Relaxed crystal structures

PtMoO5 (Cmcm), relaxed in r2SCAN+rVV10:
{"group": "Cmcm", "cell": {"a": 6.186, "b": 8.696, "c": 6.244}, "sites": [["Pt", "4a", 0, 0, 0], ["Mo", "4c", 0, 0.3776, 0.25], ["O", "4b", 0, 0.5, 0], ["O", "8f", 0, 0.221, 0.0523], ["O", "8g", 0.1941, 0.9512, 0.25]]}

PtMoO5 (P21/c), relaxed in r2SCAN+rVV10:
{"group": "P2_1/n", "cell": {"a": 12.591, "b": 4.707, "c": 5.296, "beta": 101.35}, "sites": [["Pt", "4e", 0.1526, 0.243, 0.2929], ["Mo", "4e", 0.1256, 0.7434, 0.7692], ["O", "4e", 1.0021, 0.0856, 0.2489], ["O", "4e", 0.1053, 0.5705, 0.4648], ["O", "4e", 0.1056, 0.4364, -0.0412], ["O", "4e", 0.3007, 0.4013, 0.3759], ["O", "4e", 0.298, 0.569, 0.8566]]}

PtMoO5 (P-1), relaxed in r2SCAN+rVV10:
{"group": "P-1", "cell": {"a": 6.797, "b": 4.712, "c": 5.31, "alpha": 90.36, "beta": 101.16, "gamma": 111.48}, "sites": [["Pt", "2i", 0.3006, 0.3991, 0.2875], ["Mo", "2i", 0.2534, 0.8703, 0.7875], ["O", "2i", 0.001, 0.0878, 0.2467], ["O", "2i", 0.2186, 0.682, 0.4761], ["O", "2i", 0.1989, 0.5317, 0.9555], ["O", "2i", 0.5984, 0.7154, 0.3635], ["O", "2i", 0.5933, 0.8803, 0.8848]]}

PtMoO5 (P21/c), relaxed in r2SCAN+rVV10:
{"group": "P2_1/c", "cell": {"a": 12.711, "b": 4.701, "c": 5.407, "beta": 101.58}, "sites": [["Pt", "4e", 0.101, 0.004, 0.2182], ["Mo", "4e", 0.3187, -0.0126, 0.6693], ["O", "4e", 0.0478, 0.6539, 0.367], ["O", "4e", 0.1603, 0.3372, 0.0604], ["O", "4e", 0.2471, 0.6786, 0.8116], ["O", "4e", 0.3494, 0.3013, 0.4472], ["O", "4e", 0.4334, 0.8194, 0.6522]]}

PtMoO5 (P-1), relaxed in r2SCAN+rVV10:
{"group": "P-1", "cell": {"a": 31.501, "b": 4.766, "c": 5.317, "alpha": 89.77, "beta": 90.46, "gamma": 85.85}, "sites": [["Pt", "2i", 0.3011, 0.0971, 0.1386], ["Pt", "2i", 0.3793, 0.0585, 0.4835], ["Pt", "2i", 0.3787, 0.5561, 0.9755], ["Pt", "2i", 0.4597, 0.0188, 0.8266], ["Pt", "2i", 0.4595, 0.5196, 0.3265], ["Mo", "2i", 0.0729, 0.2046, 0.2371], ["Mo", "2i", 0.0487, 0.716, 0.7243], ["Mo", "2i", 0.1907, 0.1379, 0.217], ["Mo", "2i", 0.1718, 0.668, 0.7208], ["Mo", "2i", 0.2902, 0.5919, 0.6376], ["O", "2i", 0.0014, 0.1196, 0.2534], ["O", "2i", 0.0457, 0.5327, 0.4299], ["O", "2i", 0.0465, 0.4322, 0.9419], ["O", "2i", 0.0752, 0.9186, 0.0232], ["O", "2i", 0.0757, 0.0187, 0.5337], ["O", "2i", 0.1229, 0.3246, 0.2173], ["O", "2i", 0.1207, 0.5619, 0.7101], ["O", "2i", 0.1667, 0.858, 0.3807], ["O", "2i", 0.1645, 0.9867, 0.8886], ["O", "2i", 0.1948, 0.4547, 0.9765], ["O", "2i", 0.1972, 0.3561, 0.4772], ["O", "2i", 0.2418, 0.9797, 0.1639], ["O", "2i", 0.2401, 0.7758, 0.6691], ["O", "2i", 0.2837, 0.4294, 0.337], ["O", "2i", 0.2804, 0.2957, 0.8319], ["O", "2i", 0.3202, 0.7545, 0.9415], ["O", "2i", 0.3206, 0.9122, 0.4604], ["O", "2i", 0.3562, 0.4105, 0.653], ["O", "2i", 0.3599, 0.2099, 0.1445], ["O", "2i", 0.4, 0.6976, 0.3102], ["O", "2i", 0.4003, 0.8949, 0.8107], ["O", "2i", 0.4384, 0.3776, -0.0041], ["O", "2i", 0.4386, 0.1799, 0.4958], ["O", "2i", 0.4807, 0.6601, 0.657], ["O", "2i", 0.4807, 0.8584, 0.1577]]}

PtMoO5 (P-1), no spin, relaxed in r2SCAN+rVV10:
{"group": "P-1", "cell": {"a": 31.504, "b": 4.766, "c": 5.317, "alpha": 89.77, "beta": 90.46, "gamma": 85.86}, "sites": [["Pt", "2i", 0.3012, 0.097, 0.1388], ["Pt", "2i", 0.3793, 0.0584, 0.4837], ["Pt", "2i", 0.3787, 0.556, 0.9756], ["Pt", "2i", 0.4597, 0.0188, 0.8267], ["Pt", "2i", 0.4595, 0.5195, 0.3265], ["Mo", "2i", 0.0729, 0.2049, 0.2371], ["Mo", "2i", 0.0487, 0.7163, 0.7243], ["Mo", "2i", 0.1907, 0.138, 0.217], ["Mo", "2i", 0.1718, 0.668, 0.7208], ["Mo", "2i", 0.2902, 0.5918, 0.6378], ["O", "2i", 0.0014, 0.1195, 0.2534], ["O", "2i", 0.0457, 0.5325, 0.4302], ["O", "2i", 0.0465, 0.4326, 0.9421], ["O", "2i", 0.0752, 0.9189, 0.0232], ["O", "2i", 0.0757, 0.0185, 0.5337], ["O", "2i", 0.1229, 0.3247, 0.2174], ["O", "2i", 0.1207, 0.5619, 0.7102], ["O", "2i", 0.1667, 0.8581, 0.3809], ["O", "2i", 0.1645, 0.9866, 0.8886], ["O", "2i", 0.1948, 0.4546, 0.9765], ["O", "2i", 0.1972, 0.3562, 0.4773], ["O", "2i", 0.2418, 0.9796, 0.1641], ["O", "2i", 0.2402, 0.7757, 0.6693], ["O", "2i", 0.2837, 0.4293, 0.3372], ["O", "2i", 0.2804, 0.2957, 0.8321], ["O", "2i", 0.3203, 0.7544, 0.9417], ["O", "2i", 0.3207, 0.9121, 0.4606], ["O", "2i", 0.3562, 0.4104, 0.6532], ["O", "2i", 0.36, 0.2098, 0.1446], ["O", "2i", 0.4, 0.6976, 0.3103], ["O", "2i", 0.4003, 0.8948, 0.8108], ["O", "2i", 0.4384, 0.3776, 0.9959], ["O", "2i", 0.4386, 0.1798, 0.4959], ["O", "2i", 0.4807, 0.66, 0.657], ["O", "2i", 0.4807, 0.8585, 0.1577]]}

PtMoO5 (P21/c), relaxed in r2SCAN+rVV10:
{"group": "P2_1/c", "cell": {"a": 25.45, "b": 4.752, "c": 5.336, "beta": 89.06}, "sites": [["Pt", "4e", 0.0499, -0.0008, 0.1669], ["Pt", "4e", 0.1491, 0.0036, 0.502], ["Mo", "4e", 0.2551, 0.9879, 0.8462], ["Mo", "4e", 0.4113, 0.0301, 0.7286], ["O", "4e", 0.0239, 0.6502, 0.3398], ["O", "4e", 0.076, 0.3479, 0.9934], ["O", "4e", 0.1234, 0.6509, 0.6733], ["O", "4e", 0.1776, 0.3405, 0.3195], ["O", "4e", 0.2209, 0.6728, 0.0183], ["O", "4e", 0.2688, 0.3105, 0.6165], ["O", "4e", 0.3128, 0.8378, 0.7626], ["O", "4e", 0.3771, 0.295, 0.9311], ["O", "4e", 0.4141, 0.7187, 0.4915], ["O", "4e", 0.4722, 0.154, 0.7045]]}

PtMoO5 (P21), relaxed in r2SCAN+rVV10:
{"group": "P2_1", "cell": {"a": 5.337, "b": 4.743, "c": 12.596, "beta": 101.01}, "sites": [["Pt", "2a", 0.1742, 0, 0.198], ["Pt", "2a", 0.2581, 0.5032, 0.0013], ["Mo", "2a", 0.232, 0.9614, 0.4759], ["Mo", "2a", 0.3137, 0.011, 0.7746], ["O", "2a", 0.0062, 0.1755, 0.7582], ["O", "2a", 0.0715, 0.2906, 0.5402], ["O", "2a", 0.1055, 0.8615, 0.0481], ["O", "2a", 0.168, 0.6754, 0.8523], ["O", "2a", 0.208, 0.1382, 0.3509], ["O", "2a", 0.2909, 0.8465, 0.6479], ["O", "2a", 0.3523, 0.3329, 0.149], ["O", "2a", 0.3986, 0.1619, 0.9415], ["O", "2a", 0.4339, 0.6763, 0.4611], ["O", "2a", 0.4967, 0.312, 0.7494]]}
